Relaxed structures from a DFT study of C on Si's site next to O on N's site in Si3N4 (P63/m); on the N site with 3 Si at a mean 1.74 Å

They can include metastable forms, forms that only their symmetry keeps from distorting, and reference structures, such as a clean host or a free molecule. Many lattices were held, and may come from another functional. Learned potentials proposed many of the starting structures, and made any amorphous part.

A supercell with the defect (1 C, 95 N, 1 O and 71 Si atoms, charge -2, net moment 1 μB), relaxed in HSE06:
168
Lattice="0 -13.173 0 11.4082 -6.5865 0 -3.8027 6.5865 11.6245" pbc="T T T"
O 8.777 -10.786 0.364
N 8.643 -15.362 0.738
Si 5.396 -14.689 0.733
Si 10.071 -14.369 0.721
N 5.212 -12.968 0.727
N 1.37 -11.242 0.739
Si -0.203 -10.526 0.728
Si 7.275 -10.376 0.69
N 0.036 -8.827 0.709
N 4.804 -8.755 0.729
N 7.544 -8.679 0.745
Si 1.619 -8.139 0.719
Si 9.182 -8.117 0.726
Si 6.172 -7.678 0.738
N 1.527 -6.417 0.715
N 9.018 -6.375 0.733
N 5.207 -4.583 0.729
Si 3.613 -3.905 0.733
N 1.012 -2.215 0.744
N 3.803 -2.191 0.737
Si 2.395 -1.179 0.741
C 10.455 -12.033 1.544
N 10.167 -13.34 2.118
N 0.037 -4.561 2.127
N 10.39 -17.583 2.185
Si 7.835 -15.834 2.189
N 6.237 -15.141 2.183
N 2.376 -13.396 2.19
Si 5.21 -12.009 2.178
Si 2.214 -11.67 2.189
N 3.805 -10.992 2.184
N 6.585 -10.97 2.162
Si 4.016 -9.276 2.188
N 2.427 -8.593 2.186
N 10.027 -8.589 2.163
N 6.133 -6.75 2.197
Si 1.478 -5.485 2.183
Si 8.992 -5.44 2.19
Si 6.021 -5.03 2.2
N 2.845 -4.428 2.196
N 7.621 -4.379 2.198
Si 0.155 -2.816 2.163
N 8.653 -15.288 3.616
Si 5.399 -14.685 3.637
Si 10.066 -14.226 3.613
N 5.224 -12.962 3.632
N 1.367 -11.207 3.633
Si -0.214 -10.478 3.633
Si 7.448 -10.506 3.643
N 0.002 -8.767 3.638
N 4.805 -8.752 3.639
N 7.571 -8.754 3.623
Si 9.186 -8.161 3.625
Si 1.605 -8.128 3.644
Si 6.211 -7.725 3.638
N 9.023 -6.401 3.631
N 1.014 -2.262 3.602
N 3.805 -2.191 3.641
Si 2.389 -1.194 3.624
N 1.488 -6.405 3.653
N 5.208 -4.578 3.664
Si 3.614 -3.909 3.66
N 8.958 -11.092 3.76
Si 5.185 -12.01 5.088
Si 2.197 -11.672 5.082
N 3.784 -10.995 5.085
N 6.531 -10.955 5.099
Si 4.02 -9.28 5.093
N 2.429 -8.587 5.102
N -1.367 -6.771 5.101
N 6.192 -6.777 5.096
Si 1.391 -5.435 5.096
Si 8.997 -5.442 5.08
Si -1.619 -5.029 5.051
Si 6.037 -5.048 5.119
N 0.018 -4.406 5.114
N 2.808 -4.42 5.106
N 7.634 -4.373 5.079
Si 0.209 -2.703 5.08
Si 7.848 -2.649 5.073
N 6.247 -1.962 5.084
N -1.349 -1.944 5.088
N 2.36 -0.231 5.075
N -1.013 2.177 5.086
N 8.639 -15.337 6.539
N 5.208 -12.972 6.537
N 1.37 -11.222 6.54
Si -0.209 -10.499 6.541
Si 7.411 -10.511 6.522
N 0.011 -8.787 6.549
N 4.823 -8.76 6.543
N 7.617 -8.786 6.533
Si 1.601 -8.111 6.547
Si 9.207 -8.11 6.532
Si -1.362 -7.727 6.534
Si 6.238 -7.742 6.542
N 9.023 -6.38 6.541
N 1.024 -2.188 6.537
N 3.814 -2.2 6.542
Si 5.405 -1.523 6.541
Si 2.424 -1.172 6.538
N 8.988 -11.218 6.582
N 1.435 -6.388 6.552
N 5.207 -4.609 6.571
Si 3.617 -3.925 6.566
Si 5.191 -12.021 7.99
N 3.806 -10.984 7.984
N 6.588 -10.997 7.991
Si 4.021 -9.269 7.993
N 2.435 -8.564 8.001
N -1.384 -6.799 8.004
N 6.217 -6.802 7.992
Si 1.405 -5.428 8.002
Si -1.584 -5.074 8.003
N 0.013 -4.398 8.015
N 2.81 -4.419 8.012
N 7.617 -4.392 7.992
Si 0.217 -2.682 7.991
Si 7.827 -2.681 7.99
N -1.367 -1.972 7.989
N 6.247 -1.958 7.991
N 2.398 -0.218 7.993
Si -2.422 1.154 7.998
Si 2.218 1.508 7.988
N -1.011 2.173 7.996
Si 6.011 -5.069 8.072
Si 7.397 -10.5 9.44
N 4.824 -8.774 9.444
N 7.606 -8.783 9.442
Si -1.373 -7.749 9.449
Si 6.217 -7.733 9.448
N 1.017 -2.172 9.444
Si -2.209 -1.526 9.441
N 5.202 0.203 9.443
N 1.391 1.983 9.436
Si -0.198 2.675 9.444
N -2.774 4.412 9.441
N 0.012 -8.785 9.454
Si 1.602 -8.109 9.452
N 1.413 -6.389 9.45
N 5.217 -4.67 9.51
N -2.433 -4.635 9.458
Si 3.668 -3.962 9.485
N 3.815 -2.211 9.463
Si 5.402 -1.53 9.45
Si 2.434 -1.172 9.451
N -2.37 0.203 9.451
Si 5.189 -12.027 10.9
N 3.814 -10.975 10.898
N 6.592 -11.01 10.896
Si 4.027 -9.259 10.906
N 2.438 -8.557 10.908
N -1.419 -6.813 10.911
N 6.175 -6.841 10.912
Si 1.358 -5.432 10.896
Si -1.607 -5.089 10.907
N -0.027 -4.407 10.91
N 2.685 -4.354 10.878
N 7.657 -4.377 10.899
Si 0.216 -2.696 10.891
Si 7.819 -2.677 10.896
N -1.37 -2.004 10.882
N 6.256 -1.922 10.899
N 2.358 -0.184 10.888
Si -2.39 1.158 10.908
Si 2.219 1.538 10.893
N -0.979 2.17 10.902
Si 6.136 -5.134 11.316
